Relaxed crystal structures

NbRuSi (P-62m), relaxed in r2SCAN:
{"group": "P-62m", "cell": {"a": 6.374, "c": 3.758}, "sites": [["Nb", "3f", 0.4208, 0, 0], ["Ru", "3g", 0.7532, 0, 0.5], ["Si", "1a", 0, 0, 0], ["Si", "2d", "1/3", "2/3", 0.5]]}

TiRuSi (P-62m), relaxed in r2SCAN:
{"group": "P-62m", "cell": {"a": 6.462, "c": 3.527}, "sites": [["Ti", "3f", 0.416, 0, 0], ["Ru", "3g", 0.7492, 0, 0.5], ["Si", "1a", 0, 0, 0], ["Si", "2d", "1/3", "2/3", 0.5]]}

MoRuB (P-62m), relaxed in r2SCAN:
{"group": "P-62m", "cell": {"a": 6.093, "c": 3.26}, "sites": [["Mo", "3f", 0.4145, 0, 0], ["Ru", "3g", 0.7535, 0, 0.5], ["B", "1a", 0, 0, 0], ["B", "2d", "1/3", "2/3", 0.5]]}

CrRuOs (Ama2), relaxed in r2SCAN:
{"group": "Ama2", "cell": {"a": 4.303, "b": 4.613, "c": 8.127}, "sites": [["Cr", "4b", 0.25, 0.325, 0], ["Ru", "4b", 0.25, 0.3275, 0.3335], ["Os", "4b", 0.25, 0.3268, 0.664]]}

VRuOs (Ama2), relaxed in r2SCAN:
{"group": "Ama2", "cell": {"a": 4.326, "b": 4.633, "c": 8.191}, "sites": [["V", "4b", 0.25, 0.3194, 0], ["Ru", "4b", 0.25, 0.3276, 0.3348], ["Os", "4b", 0.25, 0.3272, 0.6649]]}

ReRuRh (Cmcm), relaxed in r2SCAN:
{"group": "Cmcm", "cell": {"a": 2.716, "b": 14.184, "c": 4.317}, "sites": [["Re", "4c", 0, 0.886, 0.25], ["Ru", "4c", 0, 0.2236, 0.25], ["Rh", "4c", 0, 0.5557, 0.25]]}
